Relaxed structures: P21/c Pb2O3(10-1) on P21/c La2Si2O7(001)

1 cell of Pb2O3(10-1) on 1 of La2Si2O7(001), with [010] along [100]; the film is strained by +3.0% and −4.1% in the plane and +0.7% along its normal. The learned potential PET-MAD placed the film on the substrate, for up to three pairs of terminations. DFT then relaxed up to 6 Å on each side of the interface, with the rest of the substrate held and the rest of the film rigid, and the same atoms of each slab alone.

The interface (12 La, 84 O, 28 Pb and 12 Si atoms), relaxed in r2SCAN+rVV10:
136
Lattice="5.4243 0 0 0 8.7458 0 0 0 56" pbc="T T F"
O 3.498 3.251 6.939
La 1.684 2.153 7.477
O 0.544 3.92 7.563
Si 4.408 4.219 7.882
O 4.05 5.777 7.917
O 1.246 6.981 9.087
O 0.098 1.232 9.15
La 4.316 7.543 9.174
O 2.94 1.236 9.384
O 4.152 3.617 9.426
Si 4.285 2.062 9.851
Si 1.471 6.635 10.63
O 1.414 5.079 11.101
O 2.853 7.35 11.134
La 1.464 0.928 11.399
O 4.529 1.913 11.437
O 0.222 7.448 11.356
O 1.965 2.873 12.528
Si 1.575 4.435 12.592
La 4.201 7.076 13.279
O 2.808 5.109 13.406
O 0.219 4.668 13.472
O 2.728 0.295 13.569
O 0.138 0.736 13.635
La 4.169 2.703 13.763
Si 1.371 0.062 14.45
O 0.981 7.246 14.513
La 1.494 5.317 15.633
O 3.78 6.428 15.578
O 2.77 3.097 15.769
O 1.542 0.685 15.943
O 0.181 3.019 16.025
Si 1.545 2.225 16.449
Si 4.066 6.52 17.161
O 0.006 5.727 17.585
O 4.07 8.061 17.667
O 2.841 5.648 17.841
O 1.832 2.318 18.032
La 4.117 3.428 17.977
O 4.63 1.5 19.097
Si 4.24 8.684 19.16
La 1.442 6.043 19.847
O 0.049 8.01 19.975
O 2.884 8.451 20.041
O 5.393 4.078 20.138
O 2.803 3.637 20.204
La 1.41 1.67 20.331
Si 4.037 4.306 21.027
O 3.655 5.872 21.082
O 1.003 6.63 22.164
La 4.202 7.833 22.159
O 5.35 1.292 22.259
O 4.181 3.683 22.527
O 2.721 1.415 22.647
Si 4.143 2.129 23.014
Si 1.362 6.62 23.727
O 2.755 7.392 24.075
O 1.34 5.104 24.337
O 0.23 7.627 24.4
O 4.478 1.909 24.573
La 1.233 1.215 24.698
Si 1.267 4.676 25.937
O 1.743 3.122 26.134
La 4.076 7.066 26.087
O 5.184 4.972 26.434
O 2.286 5.701 26.687
O 0.12 1.05 27.134
O 2.708 0.044 27.449
Pb 1.633 2.043 28.195
O 4.941 7.063 28.343
Pb 4.302 4.454 28.666
Pb 4.371 0.312 28.833
Pb 1.707 6.781 28.764
O 3.478 2.219 29.233
O 1.015 3.875 29.16
O 0.759 0.809 29.917
O 3.367 8.193 30.618
O 0.803 6.672 31.087
O 3.646 4.991 31.154
Pb 1.534 4.416 31.576
Pb 1.588 8.667 31.747
Pb 4.317 6.777 32.044
Pb 4.412 2.168 32.136
O 2.249 1.757 32.589
O 5.149 8.742 32.798
O 2.584 7.35 33.221
O 5.296 5.812 33.767
O 2.435 4.42 34.188
O 4.962 2.693 34.423
Pb 1.694 2.219 34.899
Pb 1.618 6.343 34.941
Pb 4.297 4.509 35.275
Pb 4.221 8.638 35.324
O 0.953 8.158 35.799
O 3.48 6.431 36.029
O 0.623 5.034 36.447
O 3.334 3.505 36.997
O 0.77 2.11 37.422
O 3.665 0.385 37.653
Pb 1.51 8.651 38.127
Pb 1.587 4.035 38.171
Pb 4.331 2.201 38.507
Pb 4.408 6.325 38.551
O 2.251 5.851 39.029
O 5.149 4.125 39.258
O 2.584 2.733 39.681
O 5.296 1.195 40.227
O 2.435 8.549 40.648
O 4.962 6.822 40.883
Pb 1.618 1.726 41.401
Pb 1.694 6.348 41.359
Pb 4.297 8.638 41.735
Pb 4.221 4.021 41.784
O 0.953 3.541 42.259
O 3.48 1.814 42.489
O 0.623 0.417 42.907
O 3.334 7.633 43.457
O 0.77 6.239 43.881
O 3.67 4.477 44.065
Pb 1.51 4.018 44.579
Pb 1.58 8.142 44.67
Pb 4.317 6.292 44.912
Pb 4.366 1.688 45.024
O 2.209 1.191 45.618
O 5.092 8.232 45.729
O 2.633 6.828 46.134
O 0.028 5.264 46.495
O 2.591 3.851 46.975
O 4.954 2.064 47.363
Pb 1.712 1.825 47.873
Pb 1.668 5.815 47.924
Pb 4.441 4.07 47.978
Pb 4.322 8.094 48.056
O 0.983 7.69 48.481
O 3.61 5.904 48.767
O 0.789 4.184 49.064

The strained slab of P21/c Pb2O3(10-1) alone (42 O and 28 Pb atoms), relaxed in r2SCAN+rVV10:
70
Lattice="5.4243 0 0 0 8.7458 0 0 0 34.56" pbc="T T F"
O 5.167 2.092 6.582
O 2.336 0.377 6.859
O 4.984 7.348 7.159
Pb 1.642 6.93 7.561
Pb 4.28 0.461 7.715
Pb 1.516 2.197 7.663
Pb 4.253 4.417 7.725
O 0.983 4.197 8.264
O 3.366 2.417 8.658
O 0.514 1.006 9.143
O 3.325 8.18 9.486
O 0.874 6.784 9.895
O 3.738 5.084 9.995
Pb 1.596 4.579 10.588
Pb 1.645 8.72 10.718
Pb 4.383 6.87 10.94
Pb 4.456 2.252 11.051
O 2.303 1.785 11.557
O 5.189 0.025 11.738
O 2.624 7.379 12.16
O 5.336 5.841 12.706
O 2.475 4.449 13.127
O 5.002 2.722 13.362
Pb 1.734 2.248 13.838
Pb 1.658 6.372 13.88
Pb 4.337 4.538 14.215
Pb 4.261 8.667 14.264
O 0.993 8.186 14.739
O 3.52 6.46 14.968
O 0.663 5.063 15.386
O 3.374 3.533 15.937
O 0.81 2.139 16.361
O 3.705 0.414 16.592
Pb 1.627 4.064 17.111
Pb 1.55 8.68 17.067
Pb 4.371 2.23 17.446
Pb 4.448 6.354 17.491
O 2.291 5.88 17.969
O 5.189 4.154 18.198
O 2.624 2.762 18.62
O 5.336 1.224 19.166
O 2.475 8.577 19.587
O 5.002 6.851 19.822
Pb 1.658 1.755 20.34
Pb 1.734 6.376 20.298
Pb 4.261 4.05 20.724
Pb 4.337 8.667 20.674
O 0.993 3.57 21.199
O 3.52 1.843 21.428
O 0.663 0.446 21.846
O 3.374 7.662 22.396
O 0.81 6.268 22.821
O 3.71 4.506 23.005
Pb 1.55 4.046 23.518
Pb 1.62 8.171 23.61
Pb 4.357 6.321 23.851
Pb 4.406 1.717 23.963
O 2.249 1.22 24.558
O 5.132 8.261 24.669
O 2.673 6.857 25.074
O 0.068 5.293 25.434
O 2.631 3.88 25.914
O 4.994 2.092 26.302
Pb 1.752 1.854 26.812
Pb 4.481 4.099 26.917
Pb 1.708 5.844 26.863
Pb 4.362 8.123 26.995
O 1.023 7.719 27.42
O 3.65 5.933 27.707
O 0.829 4.213 28.003

The interface (12 La, 84 O, 28 Pb and 12 Si atoms), relaxed in r2SCAN+rVV10:
136
Lattice="5.4243 0 0 0 8.7458 0 0 0 57.6" pbc="T T F"
O 5.419 4.089 7.286
O 2.74 3.845 7.455
La 1.495 5.597 7.536
Si 4.106 4.247 8.184
O 3.914 5.895 8.421
O 4.29 3.49 9.618
O 1.218 6.728 9.583
La 4.183 7.782 9.819
O 0.071 1.001 9.872
O 3.008 1.152 10.206
Si 4.346 2.062 10.39
Si 1.401 6.577 11.189
O 1.389 5.036 11.662
O 2.753 7.328 11.68
O 0.139 7.409 11.825
La 1.412 0.993 11.933
O 4.686 2.287 11.966
O 1.965 2.873 13.104
Si 1.575 4.435 13.167
La 4.201 7.076 13.854
O 0.219 4.668 14.048
O 2.808 5.109 13.982
O 2.728 0.295 14.145
O 0.138 0.736 14.211
La 4.169 2.703 14.338
Si 1.371 0.062 15.025
O 0.981 7.246 15.089
La 1.494 5.317 16.209
O 3.78 6.428 16.153
O 2.77 3.097 16.344
O 1.542 0.685 16.518
O 0.181 3.019 16.6
Si 1.545 2.225 17.024
Si 4.066 6.52 17.736
O 0.006 5.727 18.16
O 4.07 8.061 18.242
O 2.841 5.648 18.416
O 1.832 2.318 18.607
La 4.117 3.428 18.552
O 4.63 1.5 19.672
Si 4.24 8.684 19.735
La 1.442 6.043 20.423
O 0.049 8.01 20.55
O 2.884 8.451 20.616
O 5.393 4.078 20.713
O 2.803 3.637 20.779
La 1.41 1.67 20.906
Si 4.034 4.332 21.583
O 3.613 5.881 21.625
La 4.164 7.782 22.807
O 0.058 1.366 22.889
O 0.858 6.421 22.869
O 2.847 1.416 23.032
O 4.2 3.73 23.104
Si 4.207 2.163 23.509
Si 1.176 6.792 24.416
O 2.564 7.623 24.57
O 0.076 7.93 24.839
La 1.476 1.049 24.965
O 4.355 1.936 25.107
O 1.022 5.524 25.432
O 1.705 3.133 26.184
Si 1.73 4.717 26.65
La 4.431 3.315 26.956
O 3.2 5.21 27.023
O 0.706 4.76 27.959
O 0.293 1.81 28.848
O 3.094 2.994 28.834
O 3.403 8.45 29.556
Pb 1.297 3.534 29.774
Pb 1.325 8.026 29.934
Pb 4.097 5.817 29.977
Pb 4.043 1.617 30.167
O 1.94 5.465 30.566
O 4.927 3.628 30.935
O 2.264 2.204 31.335
O 5.051 0.627 31.82
O 2.068 7.998 32.22
O 4.648 6.322 32.316
Pb 1.354 5.763 32.882
Pb 1.308 1.222 33.023
Pb 3.917 3.509 33.321
Pb 3.985 8.08 33.279
O 0.622 3.024 33.869
O 3.185 1.26 34.042
O 0.326 8.614 34.465
O 3.038 7.076 35.011
O 0.474 5.684 35.432
O 3.372 3.957 35.667
Pb 1.215 3.483 36.143
Pb 1.291 7.608 36.185
Pb 4.037 5.773 36.519
Pb 4.113 1.156 36.568
O 1.957 0.676 37.044
O 4.854 7.695 37.273
O 2.286 6.298 37.691
O 4.999 4.769 38.241
O 2.14 3.374 38.666
O 4.669 1.65 38.897
Pb 1.4 1.17 39.371
Pb 1.323 5.3 39.415
Pb 4.002 3.465 39.751
Pb 3.926 7.589 39.795
O 0.658 7.115 40.274
O 3.185 5.389 40.502
O 0.326 3.998 40.925
O 3.038 2.459 41.471
O 0.474 1.067 41.892
O 3.372 8.086 42.127
Pb 1.291 2.991 42.645
Pb 1.215 7.612 42.603
Pb 4.037 1.156 42.979
Pb 4.113 5.285 43.028
O 1.957 4.805 43.503
O 4.854 3.078 43.733
O 2.286 1.681 44.151
O 4.999 0.152 44.701
O 2.14 7.503 45.126
O 4.664 5.742 45.309
Pb 1.4 5.282 45.823
Pb 1.329 0.66 45.914
Pb 4.016 7.556 46.156
Pb 3.968 2.952 46.268
O 0.701 2.456 46.862
O 3.242 0.75 46.973
O 0.276 8.092 47.378
O 2.882 6.529 47.739
O 0.319 5.116 48.219
O 3.38 3.328 48.607
Pb 1.197 3.089 49.117
Pb 3.893 5.334 49.222
Pb 1.241 7.08 49.168
Pb 4.011 0.613 49.3
O 1.927 0.209 49.725
O 4.724 7.168 50.011
O 2.121 5.448 50.308
